Relaxed crystal structures

ZrP2S6 (C2/m), relaxed in r2SCAN+rVV10:
{"group": "C2/m", "cell": {"a": 6.758, "b": 10.721, "c": 6.116, "beta": 91.83}, "sites": [["Zr", "2c", 0, 0, 0.5], ["P", "4i", 0.1573, 0, 0.0547], ["S", "8j", 0.1788, 0.1544, 0.2481], ["S", "4i", 0.6917, 0, 0.2256]]}

Zr3(P2S6)2S2 (C2/m), relaxed in r2SCAN+rVV10:
{"group": "C2/m", "cell": {"a": 6.198, "b": 24.939, "c": 6.533, "beta": 87.55}, "sites": [["Zr", "2a", 0, 0, 0], ["Zr", "4g", 0.5, 0.077, 0], ["P", "8j", -0.0021, 0.1512, 0.1712], ["S", "4i", 0.3282, 0, 0.216], ["S", "8j", 0.8285, 0.0743, 0.2318], ["S", "8j", 0.3123, 0.1432, 0.2468], ["S", "8j", 0.8323, 0.2103, 0.2781]]}

Zr11P4S24 (C2/m), relaxed in r2SCAN+rVV10:
{"group": "C2/m", "cell": {"a": 81.459, "b": 3.645, "c": 5.883, "beta": 87.39}, "sites": [["Zr", "2a", 0, 0, 0], ["Zr", "4i", 0.5391, 0, 0.9737], ["Zr", "4i", 0.0783, 0, 0.9472], ["Zr", "4i", 0.6174, 0, 0.9228], ["Zr", "4i", 0.1565, 0, 0.8968], ["Zr", "4i", 0.6958, 0, 0.9006], ["P", "4i", 0.7395, 0, 0.8578], ["P", "4i", 0.2338, 0, 0.623], ["S", "4i", 0.0261, 0, 0.2287], ["S", "4i", 0.5653, 0, 0.2024], ["S", "4i", 0.1044, 0, 0.1769], ["S", "4i", 0.6434, 0, 0.1526], ["S", "4i", 0.182, 0, 0.141], ["S", "4i", 0.7213, 0, 0.1195], ["S", "4i", 0.5131, 0, 0.745], ["S", "4i", 0.0522, 0, 0.7186], ["S", "4i", 0.5914, 0, 0.6927], ["S", "4i", 0.1306, 0, 0.6675], ["S", "4i", 0.6704, 0, 0.6509], ["S", "4i", 0.2076, 0, 0.617]]}

Zr3P4S10 (C2/m), no spin, relaxed in r2SCAN+rVV10:
{"group": "C2/m", "cell": {"a": 6.235, "b": 21.866, "c": 6.001, "beta": 90.18}, "sites": [["Zr", "2a", 0, 0, 0], ["Zr", "4g", 0.5, 0.0871, 0], ["P", "8j", 0.9944, 0.1736, 0.1866], ["S", "4i", 0.3378, 0, 0.2353], ["S", "8j", 0.8372, 0.0846, 0.2513], ["S", "8j", 0.3194, 0.1653, 0.2527]]}

ScPS4 (C2/c), relaxed in r2SCAN+rVV10:
{"group": "C2/c", "cell": {"a": 9.778, "b": 9.606, "c": 6.152, "beta": 78.11}, "sites": [["Sc", "4e", 0, 0.1299, 0.75], ["P", "4e", 0, 0.2104, 0.25], ["S", "8f", 0.1489, 0.0824, 0.0569], ["S", "8f", 0.0811, 0.3223, 0.4694]]}

ScPS4 (P-1), no spin, relaxed in r2SCAN+rVV10:
{"group": "P-1", "cell": {"a": 6.823, "b": 6.653, "c": 6.168, "alpha": 89.34, "beta": 80.62, "gamma": 90.84}, "sites": [["Sc", "2i", 0.144, 0.1212, 0.7217], ["P", "2i", 0.2196, 0.2106, 0.2057], ["S", "2i", 0.2259, 0.9247, 0.0717], ["S", "2i", 0.9454, 0.2399, 0.4069], ["S", "2i", 0.4176, 0.2416, 0.413], ["S", "2i", 0.2565, 0.4027, 0.9478]]}

ScPS4 (Pnna), relaxed in r2SCAN+rVV10:
{"group": "Pnna", "cell": {"a": 6.126, "b": 9.93, "c": 9.472}, "sites": [["Sc", "4c", 0.25, 0, 0.869], ["P", "4c", 0.25, 0, 0.2131], ["S", "8e", 0.1036, 0.1439, 0.0834], ["S", "8e", 0.4978, 0.0775, 0.3266]]}

ScPS4 (P21/c), relaxed in r2SCAN+rVV10:
{"group": "P2_1/n", "cell": {"a": 6.133, "b": 10.052, "c": 9.388, "beta": 96.27}, "sites": [["Sc", "4e", 0.2276, -0.0046, 0.8669], ["P", "4e", 0.2852, 1.0073, 0.2159], ["S", "4e", 0.1163, 0.1439, 0.0783], ["S", "4e", 0.4112, 0.8601, 0.0907], ["S", "4e", 0.5514, 0.0896, 0.3271], ["S", "4e", 0.058, 0.9361, 0.335]]}

YPS4 (P21/c), relaxed in r2SCAN+rVV10:
{"group": "P2_1/n", "cell": {"a": 6.42, "b": 10.04, "c": 9.75, "beta": 97.59}, "sites": [["Y", "4e", 0.2192, 0.9915, 0.863], ["P", "4e", 0.2945, 0.0226, 0.2196], ["S", "4e", 0.1291, 0.1519, 0.0777], ["S", "4e", 0.4043, 0.8661, 0.1063], ["S", "4e", 0.5514, 0.1114, 0.3228], ["S", "4e", 0.0901, 0.9597, 0.3454]]}

ScPS4 (P21/c), relaxed in r2SCAN:
{"group": "P2_1/n", "cell": {"a": 6.155, "b": 10.718, "c": 9.629, "beta": 96.92}, "sites": [["Sc", "4e", 0.2249, 0.9919, 0.8696], ["P", "4e", 0.2894, 0.013, 0.2105], ["S", "4e", 0.1173, 0.1375, 0.0722], ["S", "4e", 0.4145, 0.8722, 0.0934], ["S", "4e", 0.555, 0.0945, 0.3157], ["S", "4e", 0.0663, 0.9463, 0.3278]]}

ScPS4 (P-1), relaxed in r2SCAN+rVV10:
{"group": "P-1", "cell": {"a": 6.199, "b": 6.452, "c": 6.679, "alpha": 85.72, "beta": 88.6, "gamma": 81.59}, "sites": [["Sc", "2i", 0.2055, 0.1967, 0.0648], ["P", "2i", 0.3095, 0.7653, 0.8086], ["S", "2i", 0.0836, 0.0285, 0.7451], ["S", "2i", 0.1162, 0.5366, 0.7827], ["S", "2i", 0.403, 0.7817, 0.0998], ["S", "2i", 0.4229, 0.2612, 0.3677]]}

ScPS4 (C2/m), relaxed in r2SCAN+rVV10:
{"group": "C2/m", "cell": {"a": 11.107, "b": 7.743, "c": 6.312, "beta": 87.86}, "sites": [["Sc", "4g", 0, 0.2461, 0], ["P", "4i", 0.1985, 0, 0.1763], ["S", "4i", 0.1447, 0, 0.8659], ["S", "4i", 0.3869, 0, 0.2026], ["S", "8j", 0.1321, 0.2162, 0.3155]]}
